Relaxed structures: LaNiAl4Ge2

One point defect at a time was put into LaNiAl4Ge2: Ge vacancy; La vacancy. The perfect cell has 32 atoms. Its lattice was held, and the atoms relaxed.

A neutral Ge vacancy in LaNiAl4Ge2 (R-3m), 32-atom cell, relaxed in r2SCAN:
{"group": "R3m", "cell": {"a": 8.245, "c": 31.775}, "sites": [["Al", "3a", 0, 0, 0.1858], ["Al", "3a", 0, 0, 0.4254], ["Al", "3a", 0, 0, 0.5753], ["Al", "3a", 0, 0, 0.8099], ["Al", "9b", 0.0001, 0.5001, 0.4255], ["Al", "9b", 0.0012, 0.5006, 0.575], ["Al", "9b", 0.1669, 0.3338, 0.1456], ["Al", "9b", 0.1676, 0.3352, 0.5212], ["Ge", "3a", 0, 0, 0.2729], ["Ge", "9b", 0.0005, 0.5002, 0.2731], ["Ge", "9b", 0.1675, 0.3351, 0.0611], ["La", "3a", 0, 0, 0.001], ["La", "9b", 0.0022, 0.5011, 0.9997], ["Ni", "3a", 0, 0, 0.5003], ["Ni", "9b", 0.0022, 0.5011, 0.4998]]}

A neutral Ge vacancy in LaNiAl4Ge2 (R-3m), 32-atom cell, relaxed in PBEsol:
{"group": "R3m", "cell": {"a": 8.217, "c": 31.468}, "sites": [["Al", "3a", 0, 0, 0.1865], ["Al", "3a", 0, 0, 0.4243], ["Al", "3a", 0, 0, 0.5761], ["Al", "3a", 0, 0, 0.8101], ["Al", "9b", 0.0006, 0.5003, 0.5758], ["Al", "9b", 0.0009, 0.5004, 0.8117], ["Al", "9b", 0.0081, 0.504, 0.4239], ["Al", "9b", 0.1673, 0.3346, 0.5214], ["Ge", "3a", 0, 0, 0.2742], ["Ge", "9b", 0.0005, 0.5002, 0.274], ["Ge", "9b", 0.167, 0.334, 0.0603], ["La", "3a", 0, 0, 0.0009], ["La", "9b", 0.0008, 0.5004, 0.0003], ["Ni", "3a", 0, 0, 0.5001], ["Ni", "9b", 0.0023, 0.5011, 0.4997]]}

A neutral La vacancy in LaNiAl4Ge2 (R-3m), 32-atom cell, relaxed in r2SCAN:
{"group": "R-3m", "cell": {"a": 8.245, "c": 31.775}, "sites": [["Al", "6c", 0, 0, 0.1889], ["Al", "6c", 0, 0, 0.424], ["Al", "18h", 0.0006, 0.5003, 0.8106], ["Al", "18h", 0.0011, 0.5005, 0.5756], ["Ge", "6c", 0, 0, 0.272], ["Ge", "18h", 0.0038, 0.5019, 0.7277], ["La", "9e", 0, 0.5, 0], ["Ni", "3b", 0, 0, 0.5], ["Ni", "9d", 0, 0.5, 0.5]]}

A neutral La vacancy in LaNiAl4Ge2 (R-3m), 32-atom cell, relaxed in PBEsol:
{"group": "R-3m", "cell": {"a": 8.217, "c": 31.468}, "sites": [["Al", "6c", 0, 0, 0.1888], ["Al", "6c", 0, 0, 0.4228], ["Al", "18h", 0.0001, 0.5, 0.1898], ["Al", "18h", 0.0002, 0.5001, 0.5761], ["Ge", "6c", 0, 0, 0.2731], ["Ge", "18h", 0.0068, 0.5034, 0.7259], ["La", "9e", 0, 0.5, 0], ["Ni", "3b", 0, 0, 0.5], ["Ni", "9d", 0, 0.5, 0.5]]}

A neutral La vacancy in LaNiAl4Ge2 (R-3m), 32-atom cell, relaxed in r2SCAN+rVV10:
{"group": "R-3m", "cell": {"a": 8.225, "c": 31.69}, "sites": [["Al", "6c", 0, 0, 0.1889], ["Al", "6c", 0, 0, 0.4238], ["Al", "18h", 0.0005, 0.5002, 0.8105], ["Al", "18h", 0.001, 0.5005, 0.5757], ["Ge", "6c", 0, 0, 0.2721], ["Ge", "18h", 0.0047, 0.5024, 0.7274], ["La", "9e", 0, 0.5, 0], ["Ni", "3b", 0, 0, 0.5], ["Ni", "9d", 0, 0.5, 0.5]]}
